Relaxed structures: R-3 ZnTiO3(10-14) on F-43m CdS(110)

2 cells of ZnTiO3(10-14) on 3 of CdS(110), with [20-2-1] along [1-1-2]; the film is strained by +0.1% and −3.6% in the plane and +2.6% along its normal. The learned potential PET-MAD placed the film on the substrate, for up to three pairs of terminations. DFT then relaxed up to 6 Å on each side of the interface, with the rest of the substrate held and the rest of the film rigid, and the same atoms of each slab alone.

The strained slab of R-3 ZnTiO3(10-14) alone (84 O, 28 Ti and 28 Zn atoms), relaxed in r2SCAN+rVV10:
140
Lattice="4.1451 5.862 0 -8.2902 5.862 0 0 0 33.6" pbc="T T F"
O -0.779 5.686 7.224
O -4.925 8.616 7.223
O 0.873 3.269 7.913
O -3.272 6.2 7.913
O 0.015 8.367 7.888
O -4.131 11.299 7.888
Ti 2.762 4.25 8.175
Ti -1.383 7.181 8.175
Zn 0.633 1.415 8.384
Zn -3.512 4.346 8.384
Ti -0.183 4.627 8.544
Ti -4.328 7.557 8.543
O 1.521 5.634 8.736
O -2.623 8.565 8.736
Zn 1.593 7.551 8.773
Zn -2.553 10.482 8.772
O -1.769 3.571 8.977
O -5.915 6.501 8.976
O -0.972 6.291 9.713
O -5.117 9.222 9.712
O -0.577 1.464 9.992
O -4.722 4.395 9.992
O 0.227 4.109 10.625
O -3.918 7.04 10.625
O 1.041 7.945 10.767
O -3.104 10.876 10.767
Ti -1.311 3.123 10.974
Ti -5.456 6.053 10.974
Zn 0.722 6.033 11.14
Zn -3.423 8.964 11.14
Zn 1.954 3.381 11.321
Zn -2.191 6.312 11.321
Ti -0.097 0.479 11.476
Ti -4.242 3.41 11.476
O -2.465 4.402 11.698
O -6.61 7.333 11.698
O 2.493 5.347 11.799
O -1.652 8.278 11.799
O -0.859 2.108 12.484
O -5.004 5.039 12.484
O -0.44 6.094 12.767
O -4.585 9.025 12.767
O -3.798 2.847 13.435
O -7.943 5.778 13.435
O 1.175 3.8 13.506
O -2.97 6.731 13.506
Ti 2.937 4.785 13.774
Ti -1.208 7.716 13.774
Zn 0.896 1.888 13.883
Zn -3.249 4.819 13.883
Zn -2.052 2.131 14.139
Zn -6.197 5.062 14.139
Ti 0.051 5.097 14.251
Ti -4.094 8.028 14.251
O 1.813 6.081 14.522
O -2.332 9.012 14.522
O -1.504 4.103 14.592
O -5.649 7.034 14.592
O -0.733 6.721 15.272
O -4.878 9.652 15.272
O -0.27 1.911 15.539
O -4.415 4.842 15.539
O 0.5 4.529 16.221
O -3.645 7.46 16.221
O -2.817 2.551 16.293
O -6.962 5.482 16.293
Ti -1.055 3.536 16.561
Ti -5.2 6.467 16.561
Zn 1.049 6.501 16.67
Zn -3.096 9.432 16.67
Zn 2.246 3.813 16.926
Zn -1.899 6.744 16.926
Ti 0.204 0.917 17.038
Ti -3.941 3.848 17.038
O -2.179 4.832 17.309
O -6.324 7.763 17.309
O 2.794 5.785 17.379
O -1.351 8.716 17.379
O -0.58 2.541 18.059
O -4.725 5.472 18.059
O -0.117 6.524 18.326
O -4.262 9.455 18.326
O -3.492 3.28 19.008
O -7.637 6.211 19.008
O 1.481 4.233 19.079
O -2.664 7.164 19.079
Ti 3.243 5.218 19.347
Ti -0.902 8.149 19.347
Zn 1.202 2.32 19.456
Zn -2.943 5.252 19.456
Zn -1.746 2.564 19.713
Zn -5.891 5.495 19.713
Ti 0.357 5.53 19.825
Ti -3.788 8.461 19.825
O 2.119 6.514 20.096
O -2.026 9.445 20.096
O -1.198 4.536 20.165
O -5.343 7.467 20.165
O -0.427 7.154 20.846
O -4.572 10.085 20.846
O 0.008 2.346 21.107
O -4.137 5.277 21.107
O 0.796 4.968 21.799
O -3.349 7.899 21.799
O -2.536 2.982 21.897
O -6.681 5.913 21.897
Ti -0.761 3.976 22.119
Ti -4.906 6.907 22.119
Zn 1.33 6.939 22.279
Zn -2.815 9.87 22.279
Zn 2.564 4.284 22.469
Zn -1.581 7.215 22.469
Ti 0.455 1.336 22.618
Ti -3.69 4.267 22.618
O -1.897 5.302 22.833
O -6.042 8.233 22.833
O 3.065 6.213 22.966
O -1.08 9.145 22.966
O -0.282 2.989 23.6
O -4.427 5.92 23.6
O 0.112 6.957 23.884
O -4.033 9.888 23.884
O -3.232 3.821 24.623
O -7.377 6.752 24.623
Zn 1.709 2.768 24.819
Zn -2.436 5.699 24.819
O 1.759 4.682 24.864
O -2.386 7.613 24.864
Ti 3.482 5.694 25.045
Ti -0.664 8.625 25.045
Zn -1.487 3.038 25.211
Zn -5.632 5.969 25.211
Ti 0.53 6.061 25.42
Ti -3.615 8.992 25.42
O -0.867 4.875 25.718
O 2.412 7.042 25.681
O -5.012 7.806 25.718
O -1.733 9.973 25.681
O -0.085 7.563 26.367
O -4.23 10.494 26.367
